Relaxed structures: F-43m ZnSe(110) on P63/mmc BN(0001)

4 cells of ZnSe(110) on 16 of BN(0001), with [1-12] along [5-4-10]; the film is strained by +0.8% and −4.5% in the plane and +1.5% along its normal. The learned potential PET-MAD placed the film on the substrate, for up to three pairs of terminations. DFT then relaxed up to 6 Å on each side of the interface, with the rest of the substrate held and the rest of the film rigid, and the same atoms of each slab alone.

The strained slab of F-43m ZnSe(110) alone (40 Se and 40 Zn atoms), relaxed in r2SCAN+rVV10:
80
Lattice="-1.2511 6.5011 0 -12.5114 -4.3341 0 0 0 32" pbc="T T F"
Se -11.93 -1.926 6.713
Se -2.234 -0.301 6.713
Se -9.114 0.782 6.714
Se -6.299 3.491 6.714
Zn -12.543 -4.105 7.369
Zn -9.728 -1.397 7.369
Zn -6.912 1.313 7.37
Zn -4.098 4.021 7.369
Zn -12.828 -1.135 8.826
Zn -3.132 0.49 8.827
Zn -10.013 1.575 8.827
Zn -7.198 4.283 8.826
Se -8.376 -2.552 8.949
Se -12.441 1.24 8.949
Se -2.745 2.865 8.949
Se -5.561 0.156 8.95
Se -11.839 -2.001 10.919
Se -2.142 -0.376 10.919
Se -9.023 0.708 10.919
Se -6.209 3.417 10.918
Zn -9.421 -1.665 10.968
Zn -6.606 1.044 10.968
Zn -13.488 2.127 10.967
Zn -3.792 3.752 10.967
Se -8.38 -2.556 12.963
Zn -12.849 -1.13 12.963
Se -5.565 0.153 12.963
Zn -3.152 0.496 12.963
Se -12.447 1.236 12.963
Zn -10.034 1.579 12.963
Se -2.75 2.862 12.963
Zn -7.219 4.288 12.963
Se -11.821 -2.014 14.989
Zn -9.408 -1.671 14.988
Se -2.125 -0.389 14.989
Se -9.006 0.695 14.989
Zn -6.593 1.037 14.988
Zn -13.474 2.121 14.988
Se -6.191 3.403 14.989
Zn -3.778 3.746 14.988
Se -8.38 -2.556 17.014
Zn -12.849 -1.13 17.014
Se -5.565 0.153 17.014
Zn -3.152 0.496 17.014
Se -12.447 1.236 17.014
Zn -10.034 1.579 17.014
Se -2.75 2.862 17.014
Zn -7.219 4.288 17.014
Se -11.821 -2.014 19.04
Zn -9.408 -1.671 19.039
Se -2.125 -0.389 19.04
Se -9.006 0.695 19.04
Zn -6.593 1.037 19.039
Zn -13.474 2.121 19.039
Se -6.191 3.403 19.04
Zn -3.778 3.746 19.039
Zn -12.86 -1.125 21.034
Zn -3.163 0.5 21.034
Zn -10.045 1.583 21.034
Zn -7.23 4.292 21.034
Se -8.396 -2.544 21.083
Se -5.581 0.164 21.083
Se -12.462 1.248 21.083
Se -2.766 2.873 21.083
Se -11.813 -2.014 23.052
Se -2.116 -0.389 23.052
Se -8.998 0.695 23.052
Se -6.183 3.403 23.052
Zn -9.385 -1.68 23.175
Zn -6.57 1.029 23.175
Zn -13.451 2.112 23.175
Zn -3.755 3.738 23.175
Zn -6.283 -1.942 24.632
Zn -13.164 -0.859 24.632
Zn -3.468 0.766 24.632
Zn -10.349 1.85 24.632
Se -8.485 -2.472 25.287
Se -5.67 0.237 25.287
Se -12.552 1.321 25.287
Se -2.855 2.946 25.287
